Relaxed point defects in TeW3Al2Li2O16 (P2)

Each is one defect in a periodic cell, named by the atoms that it adds and removes. Nearby atoms may have rearranged, and its site needn't be the most stable one. Unless it was free, the lattice is the bulk crystal's, which may come from another functional.

One O vacancy (Al8Li8O63Te4W12), relaxed in r2SCAN:
95
Lattice="-9.0898 -5.5502 -0.0571 18.1796 0 0.1141 -0.1086 5.5502 9.7155" pbc="T T T"
Al 2.242 -1.971 0.023
Al 6.871 -1.938 0.045
Te 9.15 -4.591 0.103
O -3.384 -3.406 0.646
O 1.161 -3.361 0.722
O 5.74 -3.377 0.758
O 10.315 -3.352 0.863
O 5.617 -0.706 0.889
O 14.754 -0.722 0.942
O 1.036 -0.633 0.878
O 10.16 -0.625 0.931
O -1.267 -2.208 1.496
O 3.293 -2.053 1.59
O 12.415 -2.029 1.629
O 3.579 0.582 1.555
O 8.106 0.605 1.601
O 12.705 0.578 1.606
O 7.866 -2.018 1.652
O 17.35 0.622 1.857
Li -6.643 -3.588 2.282
Li -2.313 -3.823 2.435
Li 2.221 -3.79 2.362
W -0.229 -1.142 2.417
W 4.499 -1.014 2.433
Li 6.778 -3.704 2.543
W 9.065 -1 2.494
W 13.638 -1.011 2.491
O -3.425 -2.099 3.258
O 5.681 -2.022 3.327
O 1.14 -1.914 3.275
O 5.403 0.585 3.342
O 10.257 -2.039 3.358
O 10.012 0.626 3.355
O 14.541 0.56 3.391
O -1.261 -0.767 3.857
O 3.381 -0.688 4.006
O 12.512 -0.698 4.073
O 7.96 -0.561 4.058
O 7.797 -3.172 4.168
O 3.236 2.131 4.189
O 7.829 2.211 4.152
O 12.4 2.152 4.19
Al 2.241 -1.991 4.832
Al -6.828 -1.892 4.829
Te 0.056 1.268 4.759
Al -2.344 -1.995 4.866
Al 6.712 -1.898 4.925
W 4.47 1.015 4.892
Te 9.032 1.013 4.914
W 13.577 1.023 4.934
O 5.651 2.155 5.602
O 10.25 2.211 5.631
O 14.76 2.162 5.64
O -3.499 -0.706 5.69
O 5.538 -0.672 5.734
O 1.122 2.462 5.728
O 1.172 -0.755 5.76
O 10.117 -0.541 5.783
O -0.904 0.659 6.269
O 3.516 0.57 6.436
O 8.066 0.647 6.481
O 12.644 0.572 6.468
O 3.307 3.521 6.455
O 12.392 3.455 6.497
O 7.835 3.551 6.48
O 16.87 3.578 6.564
W 0.024 -0.97 7.16
Li -2.285 1.731 7.228
W -4.582 -1.017 7.268
W 4.422 -1.017 7.324
W 9.022 -0.997 7.337
Li 2.187 1.846 7.294
Li 11.248 1.794 7.304
Li 6.795 1.799 7.408
O -3.704 0.583 8.124
O 0.882 0.628 8.138
O 5.381 0.583 8.206
O 9.975 0.624 8.233
O 1.112 3.55 8.166
O 5.699 3.494 8.187
O 10.167 3.527 8.231
O 14.74 3.504 8.202
O -1.32 2.196 8.898
O 3.371 4.842 8.884
O 12.434 4.839 8.934
O 7.918 4.952 8.904
O 3.257 2.178 9.029
O 17.011 4.943 8.995
O 7.805 2.163 9.12
O 12.318 2.158 9.072
Al -2.405 3.538 9.628
W -4.683 1.013 9.656
Te -0.151 0.963 9.673
W 4.452 1.055 9.737
Al 11.223 3.589 9.773
